Relaxed surfaces of SrAsMn2Al2Co2Ga (P4mm)

Miller indices refer to the conventional cell with roughly a = 4.1 Å, c = 9.0 Å. A slab's termination, or an adsorbate's site, needn't be the most stable one. Unless it was free, the lattice is the bulk crystal's, which may come from another functional.

A (001) slab (8 Al, 4 As, 8 Co, 4 Ga, 8 Mn and 4 Sr atoms), relaxed in r2SCAN with the first 20 atoms held:
36
Lattice="5.7337 0 0 0 5.7337 0 0 0 33.3458" pbc="T T F"
Al 2.867 0 12.55
Al 0 2.867 12.55
Al 0 0 12.606
Al 2.867 2.867 12.606
Co 1.433 1.433 13.95
Co 4.3 1.433 13.95
Co 1.433 4.3 13.95
Co 4.3 4.3 13.95
Ga 2.867 0 15.212
Ga 0 2.867 15.212
Sr 0 0 16.673
Sr 2.867 2.867 16.673
As 2.867 0 18.17
As 0 2.867 18.17
Mn 1.433 1.433 19.719
Mn 4.3 1.433 19.719
Mn 1.433 4.3 19.719
Mn 4.3 4.3 19.719
Al 2.867 0 21.523
Al 0 2.867 21.523
Sr 0 0 8.061
As 2.867 0 9.195
As 0 2.867 9.195
Mn 1.455 1.455 10.738
Mn 4.279 1.455 10.739
Mn 1.455 4.279 10.739
Mn 4.279 4.279 10.738
Al 0 0 21.543
Al 2.867 2.867 21.601
Co 1.412 1.412 22.91
Co 4.321 1.412 22.91
Co 1.412 4.321 22.91
Co 4.322 4.322 22.91
Ga 2.867 0 24.212
Ga 0 2.867 24.212
Sr 2.867 2.867 25.39

A (001) slab (4 Al, 2 As, 4 Co, 2 Ga, 4 Mn and 2 Sr atoms, net moment 0.1 μB), relaxed in r2SCAN with the first 9 atoms held:
18
Lattice="4.0543 0 0 0 4.0543 0 0 0 31.8853" pbc="T T F"
Al 2.027 2.027 12.55
Al 0 0 12.606
Co 2.027 0 13.95
Co 0 2.027 13.95
Ga 2.027 2.027 15.212
Sr 0 0 16.673
As 2.027 2.027 18.17
Mn 2.027 0 19.719
Mn 0 2.027 19.719
Sr 0 0 7.932
As 2.027 2.027 9.097
Mn 2.027 0 10.745
Mn 0 2.027 10.746
Al 0 0 21.612
Al 2.027 2.027 21.551
Co 2.027 0 22.936
Co 0 2.027 22.936
Ga 2.027 2.027 24.248
